Relaxed point defects in Y3BiO3 (C2/m)

Each is one defect in a periodic cell, named by the atoms that it adds and removes. Nearby atoms may have rearranged, and its site needn't be the most stable one. Unless it was free, the lattice is the bulk crystal's, which may come from another functional.

Cr in place of one Y atom (Bi10CrO30Y29, charge +3, atomic moments summing to 3.4 μB), loosely relaxed in r2SCAN:
70
Lattice="-5.5868 0 10.3221 -6.5561 9.7435 -0.0004 -6.5561 -9.7435 -0.0004" pbc="T T T"
O -4.512 -0.001 0.123
O -4.527 -3.885 0.159
O -11.025 -2.032 0.216
O -11.025 2.031 0.217
O -4.526 3.884 0.158
Y -2.13 0 0.81
Y -8.783 -5.86 0.954
Y -8.79 -1.96 0.968
Y -8.789 1.958 0.968
Y -8.783 5.859 0.953
O -13.042 -0.001 1.154
O -6.83 -5.87 1.993
O -6.818 -1.954 2.011
O -6.816 1.954 2.01
O -6.83 5.87 1.99
Y -5.744 -3.923 2.081
Y -12.313 -1.892 2.109
Y -5.705 -0.001 2.077
Y -12.314 1.891 2.108
Y -5.743 3.924 2.08
Bi -9.916 -3.968 3.334
Bi -3.238 -1.806 3.279
Bi -9.899 -0.002 3.317
Bi -3.243 1.8 3.285
Bi -9.92 3.967 3.323
O -6.328 -3.914 4.194
O -12.912 -1.878 4.215
O -6.328 -0.001 4.193
O -12.912 1.877 4.215
O -6.326 3.912 4.193
Y -7.364 -5.9 4.51
Y -7.364 -1.955 4.489
Y -7.364 1.955 4.489
Y -7.363 5.899 4.511
Cr -13.851 0.002 4.863
Y -11.321 -5.826 5.808
Y -11.344 -1.924 5.786
Y -4.754 -0.002 5.82
Y -11.343 1.924 5.787
Y -11.322 5.825 5.808
O -12.36 -3.879 6.122
O -5.795 -1.962 6.093
O -5.794 1.961 6.092
O -12.361 3.878 6.122
O -12.379 0 6.163
Bi -8.81 -3.92 7.001
Bi -8.814 -0.001 7.002
Bi -8.814 3.919 7.014
Bi -15.384 -1.924 7.068
Bi -15.387 1.924 7.07
Y -12.981 -3.888 8.239
Y -6.434 -1.968 8.194
Y -6.434 1.965 8.193
Y -12.982 3.886 8.239
O -11.871 -5.843 8.329
Y -13.027 -0.001 8.281
O -5.35 -0.002 8.283
O -11.871 5.839 8.33
O -11.904 -1.94 8.372
O -11.904 1.938 8.373
Y -9.926 -5.831 9.384
Y -9.933 -1.947 9.356
Y -9.933 1.945 9.356
Y -9.926 5.83 9.384
Y -16.692 -0.001 9.6
O -7.664 -1.986 10.104
O -7.664 1.985 10.104
O -14.163 -3.917 10.187
O -14.215 -0.001 10.218
O -14.163 3.914 10.188

Cr in place of one Y atom (Bi10CrO30Y29, charge +1, atomic moments summing to 3.3 μB), loosely relaxed in r2SCAN:
70
Lattice="-5.5868 0 10.3221 -6.5561 9.7435 -0.0004 -6.5561 -9.7435 -0.0004" pbc="T T T"
O -4.534 -3.883 0.142
O -4.485 0.003 0.143
O -11.003 -2.028 0.194
O -11.019 2.011 0.226
O -4.501 3.87 0.154
Y -8.754 -5.864 0.944
Y -2.138 -0.01 0.857
Y -8.784 5.857 0.943
Y -8.786 -1.961 0.968
Y -8.784 1.952 0.978
O -13.058 -0.006 1.193
O -6.785 5.835 1.848
O -6.787 -5.864 1.935
O -6.81 -1.942 2.003
O -6.79 1.939 1.999
Y -5.712 -3.904 2.09
Y -12.309 -1.923 2.1
Y -5.66 -0.012 2.103
Y -12.305 1.886 2.124
Y -5.718 3.92 2.077
Bi -9.886 -3.983 3.302
Bi -3.249 -1.907 3.291
Bi -9.893 -0.015 3.324
Bi -3.184 1.832 3.342
Bi -9.898 3.928 3.313
O -6.324 -3.906 4.201
O -12.836 -2.063 4.16
O -6.315 -0.002 4.205
O -12.913 1.938 4.221
O -6.315 3.911 4.19
Y -7.373 -1.952 4.515
Y -7.361 1.953 4.509
Y -7.381 -5.863 4.553
Y -7.39 5.875 4.564
Cr -14.123 0.341 4.966
Y -11.291 -5.822 5.802
Y -11.387 -1.901 5.75
Y -4.716 -0.009 5.822
Y -11.336 1.91 5.795
Y -11.291 5.829 5.802
O -12.348 -3.902 6.147
O -5.784 -1.963 6.094
O -5.775 1.961 6.092
O -12.35 3.887 6.133
O -12.389 0.011 6.164
Bi -8.815 -3.899 7.015
Bi -15.363 -1.927 7.011
Bi -8.807 0 6.991
Bi -8.807 3.907 7.018
Bi -15.413 1.975 7.098
Y -13.005 -3.885 8.232
Y -6.465 -1.966 8.181
Y -13.074 0.001 8.241
Y -6.459 1.955 8.18
Y -13.017 3.889 8.228
O -5.351 -0.008 8.277
O -11.886 5.841 8.334
O -11.907 -5.849 8.374
O -11.938 -1.929 8.418
O -11.918 1.939 8.38
Y -9.938 -1.941 9.331
Y -9.927 1.935 9.328
Y -9.947 -5.84 9.387
Y -9.93 5.827 9.361
Y -16.664 -0.004 9.558
O -7.665 -1.975 10.11
O -7.662 1.963 10.115
O -14.175 -3.914 10.183
O -14.239 0 10.21
O -14.182 3.897 10.187

Cr in place of one Y atom (Bi10CrO30Y29, charge -1, atomic moments summing to 3.2 μB), relaxed in r2SCAN:
70
Lattice="-5.5868 0 10.3221 -6.5561 9.7435 -0.0004 -6.5561 -9.7435 -0.0004" pbc="T T T"
O -4.514 -3.891 0.143
O -4.489 -0.008 0.117
O -4.515 3.876 0.149
O -7.675 -0.011 0.229
O -11.064 1.988 0.168
O -11.046 -2.089 0.254
Y -8.828 -1.88 0.889
Y -8.814 1.863 0.887
Y -8.789 -5.856 1.004
Y -2.279 -0.007 1.046
Y -8.788 5.838 0.999
Y -5.968 -0.007 1.896
O -6.819 -5.871 1.984
O -13.421 -0.007 2.04
O -6.828 5.852 1.996
Y -5.695 -3.925 2.107
O -6.895 -2.06 2.075
Y -12.235 -1.925 2.097
Y -12.232 1.903 2.078
O -6.894 2.046 2.07
Y -5.693 3.912 2.114
Bi -9.893 -3.911 3.334
Bi -3.363 -1.954 3.333
Bi -9.894 -0.007 3.265
Bi -3.376 1.936 3.31
Bi -9.903 3.877 3.297
O -6.37 -0.005 4.12
O -6.347 -3.934 4.204
O -12.924 -1.945 4.227
O -12.912 1.933 4.206
O -6.358 3.926 4.205
Y -7.406 -5.86 4.505
Y -7.404 -1.97 4.452
Y -13.973 -0.002 4.548
Y -7.407 1.957 4.453
Y -7.417 5.848 4.508
Y -11.305 -5.835 5.769
Y -11.304 -1.954 5.792
Y -4.792 0.002 5.763
Y -11.299 1.945 5.783
Y -11.301 5.838 5.771
O -12.378 -3.893 6.119
O -5.814 -1.962 6.089
O -12.341 0 6.139
O -5.818 1.962 6.081
O -12.362 3.889 6.112
Bi -8.777 -3.916 6.991
Bi -8.786 -0.001 6.977
Bi -8.79 3.924 6.974
Bi -15.375 1.918 7.084
Bi -15.395 -1.84 7.181
Y -13.007 -3.902 8.222
Y -6.4 -1.919 8.218
O -5.36 0.015 8.225
Y -6.424 1.929 8.205
Y -12.998 3.9 8.216
O -11.886 -5.843 8.341
O -11.846 -1.972 8.295
Y -12.974 -0.003 8.283
O -11.849 1.968 8.303
O -11.886 5.84 8.344
Cr -16.527 0.148 9.088
Y -9.882 -1.959 9.306
Y -9.887 1.946 9.314
Y -9.92 -5.867 9.351
Y -9.925 5.849 9.365
O -14.173 -3.917 10.178
O -7.629 -1.947 10.177
O -7.632 1.936 10.174
O -14.183 3.892 10.168

Cr in place of one Y atom (Bi10CrO30Y29, charge -3, atomic moments summing to 3.2 μB), relaxed in r2SCAN:
70
Lattice="-5.5868 0 10.3221 -6.5561 9.7435 -0.0004 -6.5561 -9.7435 -0.0004" pbc="T T T"
O -11.083 -2.036 0.117
O -4.48 0.027 0.125
O -4.532 3.876 0.132
O -4.499 -3.843 0.177
O -7.647 0.019 0.22
O -11.02 2.348 0.408
Y -8.821 -1.859 0.866
Y -8.838 1.891 0.852
Y -8.785 -5.839 0.986
Y -2.272 0.012 1.049
Y -8.791 5.875 1.032
Y -5.975 0.008 1.897
O -6.855 -5.832 2.026
O -6.818 5.882 2
Y -5.706 -3.892 2.13
O -6.909 -2.041 2.055
Y -12.224 -1.898 2.059
O -13.42 0.019 2.059
Y -12.243 1.952 2.132
O -6.903 2.058 2.077
Y -5.712 3.927 2.095
Bi -9.917 -3.88 3.244
Bi -3.426 -1.911 3.237
Bi -9.916 0.025 3.21
Bi -3.352 1.962 3.361
Bi -9.875 3.953 3.415
O -6.382 0.004 4.121
O -6.387 -3.926 4.209
O -12.888 -1.932 4.177
O -6.334 3.917 4.202
O -12.943 1.95 4.256
Y -7.442 -5.838 4.524
Y -7.466 -1.954 4.469
Y -13.961 -0.017 4.544
Y -7.4 1.963 4.466
Y -7.385 5.865 4.511
Y -11.269 -5.857 5.758
Y -11.251 -1.947 5.764
Y -4.789 -0.038 5.768
Y -11.306 1.949 5.809
Y -11.31 5.821 5.765
O -12.311 -3.906 6.093
O -5.834 -1.981 6.072
O -12.337 -0.005 6.135
O -5.786 1.944 6.098
O -12.388 3.883 6.135
Bi -15.368 -2.025 6.848
Bi -8.8 -3.949 6.983
Bi -8.796 -0.006 6.968
Bi -8.737 3.858 7.078
Bi -15.427 1.779 7.389
Y -13.014 -3.908 8.176
Y -6.456 -1.973 8.189
O -5.371 -0.075 8.195
Y -6.371 1.896 8.227
Y -13.028 3.875 8.236
O -11.846 -1.984 8.298
Y -13.007 -0.021 8.27
O -11.843 1.943 8.281
O -11.882 5.814 8.323
O -11.891 -5.836 8.357
Cr -16.54 -0.417 9.048
Y -9.893 -1.928 9.317
Y -9.876 1.944 9.285
Y -9.906 5.824 9.295
Y -9.935 -5.773 9.355
O -14.178 -3.895 10.149
O -7.616 -1.931 10.18
O -7.59 1.931 10.192
O -14.095 3.963 10.232

Cr in place of one Y atom (Bi10CrO30Y29, charge -2, atomic moments summing to 3.8 μB), loosely relaxed in r2SCAN:
70
Lattice="-5.5868 0 10.3221 -6.5561 9.7435 -0.0004 -6.5561 -9.7435 -0.0004" pbc="T T T"
O -4.515 -3.883 0.145
O -4.481 -0.024 0.118
O -11.075 2.026 0.134
O -7.657 -0.016 0.228
O -4.502 3.838 0.159
O -11.023 -2.35 0.402
Y -8.839 -1.907 0.857
Y -8.816 1.86 0.877
Y -8.786 -5.883 1.015
Y -2.277 -0.014 1.043
Y -8.787 5.837 0.999
Y -5.975 -0.012 1.893
O -6.819 -5.887 1.996
O -6.851 5.837 2.035
Y -5.713 -3.933 2.101
O -6.898 -2.067 2.073
Y -12.244 -1.946 2.127
O -13.426 -0.015 2.05
Y -12.231 1.895 2.068
O -6.9 2.042 2.066
Y -5.693 3.899 2.114
Bi -9.907 -0.03 3.208
Bi -3.407 1.905 3.242
Bi -9.916 3.873 3.276
Bi -9.871 -3.942 3.416
Bi -3.348 -1.971 3.363
O -6.374 -0.009 4.118
O -6.334 -3.923 4.208
O -12.901 1.926 4.189
O -6.36 3.923 4.199
O -12.934 -1.954 4.253
Y -7.409 1.954 4.448
Y -7.407 -5.867 4.509
Y -7.398 -1.971 4.464
Y -13.972 0.002 4.547
Y -7.419 5.834 4.505
Y -11.29 -5.823 5.766
Y -11.309 -1.95 5.81
Y -4.775 0.024 5.766
Y -11.298 1.944 5.778
Y -11.296 5.848 5.777
O -12.386 -3.886 6.126
O -5.793 -1.951 6.102
O -12.347 0.007 6.143
O -5.823 1.974 6.064
O -12.34 3.893 6.1
Bi -15.364 1.99 6.869
Bi -8.8 3.936 6.92
Bi -8.795 0.008 6.984
Bi -8.751 -3.86 7.07
Bi -15.423 -1.793 7.406
Y -13.027 -3.883 8.224
Y -6.367 -1.902 8.228
O -5.364 0.072 8.198
Y -6.447 1.964 8.181
Y -13.023 3.904 8.191
O -11.882 -5.824 8.324
O -11.844 -1.961 8.288
Y -13.01 0.004 8.281
O -11.864 1.977 8.304
O -11.889 5.831 8.339
Cr -16.541 0.403 9.057
Y -9.911 -5.836 9.307
Y -9.874 -1.955 9.288
Y -9.901 1.921 9.309
Y -9.929 5.775 9.345
O -14.115 -3.969 10.208
O -7.605 -1.942 10.19
O -7.626 1.921 10.162
O -14.181 3.89 10.16
